Relaxed structures: Y4Co2Sn5

In Y4Co2Sn5, every Y atom was replaced by Sc, Dy or Lu. Each began in the structure of Y4Co2Sn5, and the atoms and the lattice relaxed within its symmetry.

Sc4Co2Sn5 (C2/m), relaxed in PBEsol:
{"group": "C2/m", "cell": {"a": 13.328, "b": 4.168, "c": 10.139, "beta": 127.43}, "sites": [["Co", "4i", 0.2318, 0, 0.1546], ["Sc", "4i", 0.0759, 0, 0.7145], ["Sc", "4i", 0.176, 0.5, 0.2856], ["Sn", "2a", 0, 0, 0], ["Sn", "4i", 0.1243, 0.5, 0.5326], ["Sn", "4i", 0.1444, 0.5, 0.9637]]}

Lu4Co2Sn5 (C2/m), relaxed in PBEsol:
{"group": "C2/m", "cell": {"a": 13.435, "b": 4.264, "c": 10.368, "beta": 127.09}, "sites": [["Co", "4i", 0.2311, 0, 0.1517], ["Lu", "4i", 0.0687, 0, 0.7167], ["Lu", "4i", 0.1717, 0.5, 0.2853], ["Sn", "2a", 0, 0, 0], ["Sn", "4i", 0.1257, 0.5, 0.5411], ["Sn", "4i", 0.1482, 0.5, 0.9702]]}

Sc4Co2Sn5 (C2/m), held on the lattice of Y4Co2Sn5, relaxed in r2SCAN:
{"group": "C2/m", "cell": {"a": 13.807, "b": 4.424, "c": 10.577, "beta": 127.89}, "sites": [["Co", "4i", 0.2287, 0, 0.1504], ["Sc", "4i", 0.0841, 0, 0.7181], ["Sc", "4i", 0.1778, 0.5, 0.2811], ["Sn", "2a", 0, 0, 0], ["Sn", "4i", 0.1262, 0.5, 0.5383], ["Sn", "4i", 0.1455, 0.5, 0.9636]]}

Sc4Co2Sn5 (C2/m), held on the lattice of Y4Co2Sn5, relaxed in PBEsol:
{"group": "C2/m", "cell": {"a": 13.675, "b": 4.372, "c": 10.49, "beta": 127.94}, "sites": [["Co", "4i", 0.2298, 0, 0.1512], ["Sc", "4i", 0.0811, 0, 0.7169], ["Sc", "4i", 0.1768, 0.5, 0.2809], ["Sn", "2a", 0, 0, 0], ["Sn", "4i", 0.1261, 0.5, 0.5376], ["Sn", "4i", 0.146, 0.5, 0.9643]]}
